Relaxed structures: amorphous Zr41Hf23Y20Al16 oxynitride with 35% N

A learned potential made each cell by melting and quenching, and DFT then relaxed it at 0 K.

A cell of the glass, with its volume free (Al6Hf9N22O40Y8Zr17), relaxed in r2SCAN+rVV10:
102
Lattice="10.922 0 0 0 10.922 0 0 0 10.922" pbc="T T T"
N 3.872 7.25 0.009
O 0.113 8.935 0.198
O 2.601 10.183 0.169
Zr 1.999 7.894 0.251
Zr 9.993 2.039 0.455
N 5.805 4.783 0.514
Hf 4.262 3.163 0.741
Y 1.153 4.53 0.854
O 3.264 4.981 1.031
Zr 7.154 9.429 1.049
N 6.327 7.519 1.353
O 10.314 3.665 1.726
Zr 4.728 6.249 1.687
Zr 9.883 7.62 1.659
Y 4.138 10.172 1.696
Y 0.95 10.526 1.726
O 4.29 1.42 1.821
N 7.773 2.652 1.833
O 0.749 6.598 1.883
O 8.551 5.975 1.955
O 10.188 0.891 2.203
O 2.51 8.654 2.164
N 6.269 10.576 2.487
N 8.363 8.742 2.748
Zr 6.284 1.68 2.93
O 4.874 3.391 2.855
O 2.118 3.566 2.906
O 0.051 8.894 2.951
Zr 8.888 4.127 3.13
O 2.458 0.321 3.198
O 3.242 6.467 3.377
O 5.764 5.89 3.62
Zr 7.492 7.076 3.64
Hf 3.213 2.048 3.73
Zr 1.444 7.735 3.796
Al 7.197 9.805 3.915
Al 2.479 4.956 3.964
Hf 9.787 1.144 4.109
Al 5.463 4.27 4.257
O 6.87 3.225 4.487
N 8.789 5.76 4.491
N 9.959 3.045 4.599
N 7.921 0.41 4.707
O 4.933 1.264 4.663
N 5.952 8.591 4.805
N 1.011 5.591 4.921
N 3.884 4.525 5.105
Zr 4.466 6.999 5.14
O 2.981 8.423 5.144
O 0.061 0.334 5.449
O 2.021 2.228 5.438
O 0.21 8.193 5.552
O 8.458 8.248 5.588
Hf 0.551 3.793 5.85
Y 4.362 10.338 5.936
Zr 9.841 6.564 5.994
Zr 6.959 1.778 6.13
O 6.047 6.208 6.278
Al 1.38 0.983 6.547
Y 9.574 9.954 6.465
Al 3.494 4.751 6.834
O 2.334 10.416 6.831
Zr 6.918 7.979 6.989
O 7.644 3.452 7.124
O 3.378 6.528 7.098
Y 1.775 8.185 7.136
O 10.205 4.696 7.212
N 5.545 1.016 7.418
O 8.505 1.041 7.381
O 0.23 2.179 7.44
O 8.34 6.433 7.471
O 5.149 8.999 7.483
O 2.007 4.143 7.589
Hf 6.721 5.109 7.907
N 4.815 4.189 8.016
O 10.692 7.369 8.107
O 8.147 9.298 8.123
Zr 9.304 2.847 8.215
O 2.409 1.467 8.302
O 0.048 9.99 8.292
Hf 4.377 2.306 8.629
Al 1.415 2.967 8.904
N 6.177 6.916 9.049
Y 7.027 0.257 9.149
Hf 10.122 5.695 9.187
O 2.525 8.689 9.151
Zr 1.672 10.75 9.369
Zr 4.771 8.467 9.479
Hf 9.692 8.877 9.514
N 8.118 4.643 9.56
Y 3.459 5.45 9.564
N 10.777 3.656 9.785
O 8.489 1.899 9.919
N 2.899 3.246 10.119
O 1.239 6.124 10.126
N 5.602 2.138 10.255
N 9.208 7.129 10.512
N 5.64 9.919 10.539
N 0.571 0.96 10.636
O 8.553 10.133 10.64
Zr 7.253 6.322 10.78
Hf 7.153 3.27 10.868

A cell of the glass, with its volume free (Al7Hf9N21O39Y8Zr15), relaxed in r2SCAN+rVV10:
99
Lattice="10.8093 0 0 0 10.8093 0 0 0 10.8093" pbc="T T T"
N 6.809 1.727 0.122
Hf 3.448 9.505 0.134
Zr 0.407 10.023 0.298
Zr 8.741 7.9 0.414
Zr 3.799 4.765 0.526
O 4.234 0.609 0.627
Zr 7.296 4.904 0.583
O 0.48 3.228 0.785
N 7.124 9.408 0.93
O 9.514 0.611 1.136
Al 2.061 7.261 1.096
Y 2.31 1.928 1.159
Hf 5.79 7.692 1.165
N 5.501 5.603 1.661
N 3.74 7.944 1.676
N 1.867 10.527 1.693
Hf 5.806 0.973 1.8
O 8.196 6.389 1.805
O 9.994 8.605 1.904
Zr 9.954 2.405 1.982
O 8.33 3.517 2.136
N 3.149 4 2.339
O 1.204 6.832 2.576
O 5.812 2.693 2.746
Y 9.775 6.732 3.21
Y 8.962 10.098 3.227
O 0.993 2.105 3.253
O 7.025 0.397 3.35
Zr 5.058 4.602 3.444
N 5.887 8.521 3.441
Al 4.229 7.758 3.487
N 4.129 0.555 3.672
Hf 2.183 10.473 3.678
O 9.354 1.581 3.751
Zr 1.746 3.911 3.939
O 10.64 4.779 3.881
Zr 7.491 2.622 3.998
Al 1.66 7.142 4.24
N 2.787 8.553 4.39
O 0.204 10.247 4.367
N 4.674 6.315 4.548
O 8.715 8.255 4.504
N 6.856 4.407 4.63
Zr 5.648 10.16 4.571
O 3.703 3.585 5.073
O 0.143 7.269 5.145
O 2.018 5.69 5.159
O 2.016 0.887 5.435
Hf 10.691 1.497 5.369
Y 6.95 7.087 5.369
Zr 3.966 1.594 5.546
O 6.124 1.469 5.645
O 9.108 10.71 5.855
O 8.628 2.372 6.039
N 0.797 3.355 5.957
Hf 10.692 5.28 6.034
Hf 10.367 9.051 6.06
Al 3.068 8.712 6.212
Zr 3.868 5.581 6.334
O 6.694 9.66 6.288
N 4.12 10.249 6.445
N 8.72 5.744 6.474
Y 7.346 4.009 6.793
Zr 7.604 0.671 6.965
N 1.463 9.006 7.103
O 0.231 0.79 7.273
O 5.559 5.134 7.292
N 3.915 7.466 7.327
Al 1.853 3.346 7.525
O 3.158 2.052 7.579
O 9.353 8.471 7.605
O 6.768 7.485 7.675
Zr 2.148 0.059 7.783
O 2.595 4.917 7.849
O 0.137 5.963 7.934
Zr 5.313 9.234 7.919
O 6.671 2.367 8.185
Zr 8.837 6.759 8.315
Y 1.897 7.181 8.649
O 0.574 3.088 8.714
O 6.718 10.552 8.754
Al 10.718 1.48 8.867
O 8.956 1.328 9.015
Hf 5.608 6.414 8.984
O 3.853 10.418 9.058
Y 4.826 1.728 9.423
Al 7.788 2.606 9.562
N 1.207 0.53 9.758
N 8.556 4.217 9.797
O 5.53 4.633 10.045
Y 0.012 4.696 10.029
N 4.769 8.03 10.011
O 10.025 6.769 10.138
O 9.429 9.475 10.084
N 7.231 6.751 10.237
O 3.429 3.013 10.45
N 1.701 8.496 10.543
Hf 7.913 10.751 10.459
O 2.124 5.85 10.768

A cell of the glass, with its volume free (Al6Hf9N22O40Y8Zr17), relaxed in r2SCAN+rVV10:
102
Lattice="10.9802 0 0 0 10.9802 0 0 0 10.9802" pbc="T T T"
O 9.356 1.286 0.025
O 7.88 9.977 0.117
Zr 2.774 3.978 0.268
Hf 5.896 9.462 0.329
O 1.488 5.666 0.456
Hf 9.783 3.177 0.596
N 4.355 5.376 0.649
N 5.752 2.765 0.78
N 2.639 1.971 0.893
Y 2.615 10.329 0.895
Hf 9.842 10.516 1.013
O 7.043 5.399 1.158
N 5.186 0.083 1.38
N 6.979 8.006 1.435
O 1.619 8.212 1.502
Zr 0.029 6.798 1.642
N 9.745 8.483 1.593
N 4.228 8.338 1.755
O 9.73 4.911 1.878
Zr 5.453 6.547 2.084
O 8.339 2.615 2.249
Zr 6.381 1.619 2.322
O 8.364 0.092 2.5
N 0.155 0.192 2.601
Zr 1.852 1.821 2.725
O 0.004 2.802 2.692
Hf 7.875 4.562 2.84
O 1.302 6.113 3.144
Zr 8.227 8.208 3.136
N 2.897 10.934 3.158
Zr 2.663 7.663 3.279
Zr 4.933 9.93 3.297
Hf 9.612 1.367 3.415
O 6.047 3.637 3.399
O 9.825 6.824 3.634
O 7.163 6.337 3.742
N 4.127 6.141 3.772
Al 1.233 10.402 3.868
O 3.093 2.836 4.032
Y 10.844 4.663 4.071
N 5.588 0.78 4.164
O 6.599 9.005 4.181
Zr 4.499 4.289 4.533
O 3.924 8.734 4.624
N 1.278 8.768 4.634
N 8.661 4.148 4.709
O 9.25 9.187 4.775
Zr 3.863 1.19 5.19
N 1.381 0.585 5.338
O 9.318 1.25 5.347
Hf 10.627 7.776 5.259
O 0.454 3.307 5.641
Zr 7.714 5.51 5.8
O 0.322 5.945 5.906
O 5.696 5.257 5.986
Y 4.415 7.144 5.999
O 5.015 2.653 6.13
Y 7.505 9.296 6.117
Y 7.438 2.098 6.265
O 3.219 4.813 6.442
O 8.708 7.211 6.425
Zr 1.819 9.973 6.579
Zr 0.008 1.604 6.664
O 3.733 10.844 6.745
O 7.381 0.147 7.148
Zr 1.292 4.613 7.106
O 5.952 8.121 7.26
O 0.391 8.303 7.262
O 3.074 8.301 7.322
O 7.656 4.155 7.357
O 1.291 2.694 7.923
Zr 4.779 3.991 7.865
N 0.727 0.079 8.046
O 9.211 2.086 7.964
Al 1.767 7.589 8.224
O 10.254 4.866 8.41
Y 9.721 7.125 8.361
Al 8.898 3.734 8.544
Zr 4.479 9.973 8.579
N 1.67 5.903 8.761
Al 5.968 7.233 8.847
N 5.353 5.522 8.921
O 5.892 2.769 9.067
Y 8.207 0.263 9.235
O 7.672 7.106 9.306
Al 0.356 9.802 9.368
O 3.398 3.122 9.511
N 9.626 9.215 9.498
Zr 1.593 1.566 9.609
N 5.949 10.92 9.582
N 3.242 0.21 9.746
O 1.68 8.625 9.652
N 4.847 8.34 9.845
Al 0.396 5.225 9.958
O 8.367 3.861 10.236
Hf 4.85 1.479 10.429
N 0.554 3.409 10.569
Hf 6.197 4.395 10.625
O 10.169 6.516 10.594
O 0.652 10.862 10.816
Y 3.101 7.198 10.874
Hf 8.547 7.983 10.949

A cell of the glass, with its volume free (Al6Hf9N20O39Y8Zr15), relaxed in r2SCAN+rVV10:
97
Lattice="10.6924 0 0 0 10.6924 0 0 0 10.6924" pbc="T T T"
O 5.73 4.312 0.009
Zr 4.321 2.615 0.241
O 9.018 4.025 0.324
O 9.277 6.505 0.339
N 2.468 6.64 0.397
Hf 9.578 0.256 0.556
Y 0.368 7.941 0.644
Zr 7.225 3.078 0.787
O 2.322 2.118 0.866
N 6.079 7.555 0.861
O 9.058 9.071 1.309
O 3.511 9.358 1.331
Zr 1.976 0.205 1.625
O 8.162 1.421 1.656
N 0.412 4.049 1.705
O 3.746 4.173 1.677
N 5.461 2.042 1.808
Y 5.466 5.635 1.903
Hf 9.339 5.238 2.001
N 0.091 1.009 2.193
Hf 2.098 5.227 2.18
O 6.195 10.027 2.257
N 7.336 4.406 2.418
Zr 7.417 8.402 2.538
O 0.462 6.576 2.659
O 1.218 9.144 2.739
Zr 6.897 0.998 3.213
O 8.538 6.808 3.263
Y 4.463 9.353 3.32
Y 3.865 2.566 3.431
O 3.078 0.454 3.461
Zr 0.214 2.782 3.529
N 3.38 6.275 3.62
O 5.883 7.565 3.737
Zr 10.248 10.108 3.724
N 1.977 3.719 3.799
O 9.67 4.463 4.032
N 8.195 9.841 3.984
Zr 1.829 7.683 4.182
O 5.825 2.531 4.528
O 8.344 1.866 4.693
Y 7.542 3.983 4.7
O 5.715 10.604 4.819
N 0.278 0.99 4.905
Zr 9.742 6.637 4.886
N 0.089 8.488 5.104
Al 2.205 4.749 5.264
O 1.032 6.087 5.334
Zr 4.837 6.613 5.298
N 3.304 8.515 5.484
Y 2.255 0.102 5.659
O 3.343 2.04 5.685
Al 9.467 1.192 5.902
Zr 7.276 9.628 5.929
N 6.452 5.493 6.015
Hf 5.272 1.417 6.223
O 3.652 5.102 6.231
O 8.432 7.931 6.197
O 5.866 8.176 6.611
N 1.293 3.93 6.661
O 9.13 10.338 6.743
N 9.375 5.714 6.856
Al 7.669 6.5 6.916
O 9.439 2.301 7.245
Al 0.448 5.505 7.17
Hf 10.353 8.674 7.271
N 3.949 0.104 7.446
N 6.688 0.492 7.4
O 1.111 10.007 7.434
O 5.102 2.93 7.539
Zr 2.991 3.052 7.514
Hf 4.107 8.744 7.489
Al 0.233 3.007 7.826
O 1.206 6.955 7.871
Y 5.674 4.833 8.459
N 1.558 2.03 8.645
Zr 7.966 1.547 8.666
O 7.362 6.47 8.675
O 4.346 6.781 8.709
O 7.728 3.718 8.867
Al 5.294 0.35 8.956
O 9.673 8.163 9.044
Zr 2.07 0.047 9.095
N 0.255 4.535 9.064
O 3.416 4.226 9.21
Hf 2.512 6.065 9.174
O 2.883 8.759 9.153
Hf 9 5.259 9.338
O 5.513 9.273 9.305
O 6.209 1.724 9.825
O 8.178 10.517 9.788
O 9.733 1.83 9.948
Y 7.629 8.378 9.933
O 3.854 0.758 9.999
Zr 0.516 3.045 10.632
Hf 4.281 8.184 10.646
N 0.818 10.172 10.688

A cell of the glass, with its volume free (Al6Hf9N21O38Y7Zr16), relaxed in r2SCAN+rVV10:
97
Lattice="10.7853 0 0 0 10.7853 0 0 0 10.7853" pbc="T T T"
Hf 5.939 8.407 0.116
Y 5.989 4.914 0.351
O 1.612 9.584 0.616
Zr 3.192 0.194 0.723
N 1.199 1.595 0.661
Al 2.442 3.172 1.12
O 9.502 3.564 1.177
O 9.973 7.188 1.215
O 9.959 10.114 1.195
Zr 10.021 1.459 1.403
N 4.513 9.451 1.384
Hf 10.581 5.172 1.486
O 4.044 4.348 1.583
N 7.164 8.751 1.775
N 6.467 1.226 2.042
O 2.211 7.441 2.024
N 3.435 1.75 2.117
N 1.411 4.284 2.262
O 6.62 4.43 2.457
Zr 0.7 9.155 2.553
Hf 8.629 7.719 2.697
Al 3.616 8.469 2.746
Zr 5.136 2.904 2.787
Hf 6.109 10.094 2.77
Zr 3.003 5.477 3.094
O 9.449 5.473 3.211
O 0.311 0.34 3.277
O 9.184 1.82 3.379
O 4.367 6.988 3.395
Al 7.483 1.639 3.542
N 2.45 9.786 3.5
Hf 2.111 1.244 3.643
N 9.891 8.802 3.863
O 3.824 3.918 4.127
Hf 7.612 5.025 4.198
O 4.881 9.367 4.231
N 7.519 7.029 4.279
O 7.448 10.774 4.341
O 1.502 6.072 4.454
N 6.313 2.525 4.668
Y 0.088 4.374 4.734
O 1.017 2.479 4.85
Zr 9.668 0.008 4.859
Al 3.448 10.033 5.065
Y 5.543 7.456 5.339
N 3.234 1.039 5.352
O 8.979 4.962 5.775
Y 9.517 7.435 5.786
O 6.431 5.161 5.862
Y 4.772 3.723 6.044
O 8.746 1.409 6.12
Zr 6.766 0.887 6.289
N 3.969 6.149 6.29
Zr 2.023 6.58 6.371
O 8.724 9.411 6.421
O 0.3 0.28 6.455
O 0.693 8.137 6.526
O 3.157 9.238 6.598
Zr 1.862 1.848 6.665
O 5.864 9.868 6.704
O 0.857 4.992 6.765
O 3.005 3.406 7.415
O 5.263 1.678 7.466
Zr 7.659 5.139 7.548
O 6.111 7.355 7.602
N 8.714 6.914 7.798
Zr 1.243 9.54 7.91
Zr 7.456 8.903 7.987
Hf 9.476 1.231 8.075
O 8.316 3.291 8.082
Zr 4.269 10.368 8.129
O 7.628 0.333 8.255
O 5.416 4.492 8.319
Zr 4.543 6.294 8.315
N 2.491 0.804 8.374
N 0.186 2.738 8.52
O 2.456 6.324 8.566
Zr 1.408 4.447 8.777
N 0.018 0.022 9.106
Hf 4.251 2.692 9.066
O 3.074 9.05 9.122
N 0.338 8.199 9.45
O 5.825 9.679 9.371
Al 1.143 1.495 9.571
Zr 9.505 6.981 9.71
Hf 9.299 3.617 9.872
O 7.929 5.227 9.908
O 7.903 8.344 9.95
O 4.429 0.836 10.054
N 2.702 3.485 10.091
N 10.775 5.211 10.134
N 8.946 1.638 10.341
Y 6.803 1.002 10.444
O 5.823 2.93 10.382
N 4.845 6.772 10.422
Y 2.355 7.555 10.516
Al 0.002 9.686 10.498

A cell of the glass, with its volume free (Al7Hf9N21O41Y8Zr16), relaxed in r2SCAN+rVV10:
102
Lattice="10.9118 0 0 0 10.9118 0 0 0 10.9118" pbc="T T T"
Y 7.972 5.449 0.406
Hf 5.062 7.249 0.399
Hf 2.208 3.005 0.487
O 3.54 6.025 0.548
Hf 10.885 8.078 0.489
Zr 9.906 2.501 0.771
O 4.874 9.261 0.907
O 6.318 4.137 0.956
O 4.094 3.27 1.122
Hf 1.083 0.071 1.242
Zr 7.208 0.708 1.156
O 2.908 0.874 1.407
N 9.26 6.982 1.518
N 1.045 7.063 1.936
N 1.083 4.038 1.968
O 9.051 4.203 1.987
N 10.633 9.527 2.091
O 8.476 1.831 2.188
N 6.221 7.21 2.306
Al 5.902 9.041 2.308
Al 5.506 3.376 2.378
N 5.714 1.437 2.506
Hf 10.489 5.639 2.537
N 7.519 9.954 2.464
N 0.05 1.381 2.593
Y 2.719 5.616 2.582
Zr 3.917 0.737 3.227
Zr 8.297 7.872 3.211
Zr 9.647 10.866 3.35
Al 8.408 3.208 3.381
O 4.427 4.423 3.439
O 6.835 3.921 3.576
Hf 0.904 8.376 3.574
O 4.998 9.861 3.578
O 2.408 10.084 3.717
Zr 0.75 2.974 3.847
O 2.531 1.854 4.206
Zr 5.894 5.781 4.204
N 10.432 6.923 4.295
N 9.814 3.963 4.422
N 2.536 7.305 4.351
Zr 6.7 0.067 4.469
O 8.235 1.429 4.581
O 1.929 4.53 4.601
N 7.705 6.581 4.804
N 8.093 9.37 4.929
N 10.843 10.129 4.918
O 5.42 7.608 5.032
Zr 3.776 8.756 4.952
O 4.955 1.209 5.064
Y 3.684 3.519 5.54
Zr 1.59 0.328 5.592
Zr 9.275 5.615 5.56
O 0.438 2.036 5.766
O 5.296 4.912 5.974
Y 1.537 6.138 6.084
Al 6.829 8.256 6.075
O 5.851 9.911 6.171
Y 9.291 2.227 6.383
N 2.91 9.863 6.434
Hf 9.534 9.535 6.47
O 3.086 1.787 6.817
O 8.242 4.296 6.887
Zr 4.621 0.491 6.998
O 10.499 5.872 7.328
O 8.346 8.046 7.321
O 2.472 4.573 7.353
O 5.874 7.566 7.513
O 0.196 8.562 7.472
O 2.582 7.257 7.621
N 9.097 0.214 7.658
O 6.205 1.501 7.659
Y 6.268 5.429 7.826
O 1.105 0.23 7.919
O 10.38 2.865 8.195
Y 1.696 2.644 8.288
Zr 2.099 9.152 8.325
Al 10.404 7.307 8.558
Zr 9.306 4.461 8.682
Al 5.27 8.712 8.687
O 4.093 10.132 8.657
Hf 7.399 0.521 8.967
O 4.618 4.86 9.128
Zr 2.8 5.896 9.232
Al 7.934 8.105 9.216
O 8.935 6.453 9.277
N 6.766 9.57 9.31
Zr 10.529 0.09 9.396
O 7.267 4.1 9.378
O 4.021 7.801 9.611
O 0.866 7.043 9.707
O 9.601 8.784 9.715
O 3.488 2.167 9.761
O 1.802 4.263 9.93
O 6.656 6.969 10.134
Hf 5.361 3.293 10.286
N 1.187 9.773 10.424
N 8.876 0.949 10.544
N 6.057 1.343 10.462
Y 4.182 0.196 10.601
O 9.759 4.179 10.576
N 0.69 1.609 10.734
